Crystal record: MnPt6In (P4/mmm)

This crystal was modelled from MnPd6In (P4/mmm; itself a constructed crystal) by replacing Pd by Pt.

Structure relaxed by PBEsol in the program VASP. Relaxed separately: the machine-learned potential SevenNet-0.

Computing times, on virtual CPUs of a shared AMD EPYC server
Method | k-points | One run
PBEsol (VASP) | 9×9×5 | not given
MS-B86bl (VASP) | 9×9×5 | not given
MS2 (VASP) | 9×9×5 | not given
SevenNet-0 | n/a | under 1 s on 1 CPU
PBEsol+DMFT (w2dynamics) | 10×10×6 | 12 min on 8 CPUs
One run is the wall time to compute the 8-atom cell from scratch, at fixed geometry with those k-points, plus any analysis of its bands, orbitals and charges, which differs between methods. DMFT's k-points and times are for primitive cells, which can have fewer atoms, and one run covers its bands and all the iterations of its loop.

The formation energy's elemental references include antiferromagnetic fcc Mn. The anisotropy is the energy with the spins across an axis, as a mean over such directions, less that with them along it. Here that axis is the crystal's main axis of symmetry. It is the spin-orbit part alone, with no dipolar or shape energy, for a perfectly ordered crystal at 0 K, from the magnetic force theorem on a finer k-mesh than the one listed (in the first method, 16×16×8). In tests on 17 metals, PBEsol gave the measured sign for 16, but came within a factor of two for only 10. Bulk MnPt6In was computed with parallel spins. At its relaxed geometry under PBEsol, one antiparallel start ends about 160 meV per magnetic atom higher, and no other order was tried.

The crystal is tetragonal (P4/mmm). Its primitive cell in JSON:
{"lattice_angstrom": [[3.9309, 0.0, 0.0], [0.0, 3.9309, 0.0], [0.0, 0.0, 7.8697]], "species": ["Mn", "Pt", "Pt", "Pt", "Pt", "Pt", "Pt", "In"], "fractional": [[0.0, 0.0, 0.0], [0.5, 0.5, 0.0], [0.5, 0.5, 0.5], [0.0, 0.5, 0.2397], [0.0, 0.5, 0.7603], [0.5, 0.0, 0.2397], [0.5, 0.0, 0.7603], [0.0, 0.0, 0.5]]}

Formation energy (eV/atom): PBEsol gives −0.343, SevenNet-0 gives −0.345
Spin moment per atom (μB): PBEsol gives 0.51
Volume per atom (Å³): PBEsol gives 15.20, SevenNet-0 gives 15.97
Magnetocrystalline anisotropy (positive for an easy axis), in meV/atom: PBEsol gives −0.029

It has no band gap in PBEsol, and the states at the Fermi level are mainly Pt d. Dynamical mean-field theory (PBEsol+DMFT in w2dynamics; U = 6 eV and J = 0.76 eV on Mn d) describes the paramagnet at 600 K. Such results depend on U and J. The paramagnet is a metal whose carriers scatter off the localised d electrons of Mn, so no mass enhancement is given. It has unscreened d moments of up to 3.9 μB.

At 0 K, SevenNet-0 finds no imaginary vibration in a supercell of 32 atoms.